Relaxed crystal structures

Fe15GaGe4 (R-3m), relaxed in r2SCAN:
{"group": "R-3m", "cell": {"a": 4.072, "c": 49.916}, "sites": [["Ga", "3a", 0, 0, 0], ["Ge", "6c", 0, 0, 0.2004], ["Ge", "6c", 0, 0, 0.4006], ["Fe", "6c", 0, 0, 0.0502], ["Fe", "6c", 0, 0, 0.1003], ["Fe", "6c", 0, 0, 0.1502], ["Fe", "6c", 0, 0, 0.2502], ["Fe", "6c", 0, 0, 0.3001], ["Fe", "6c", 0, 0, 0.3504], ["Fe", "6c", 0, 0, 0.4503], ["Fe", "3b", 0, 0, 0.5]]}
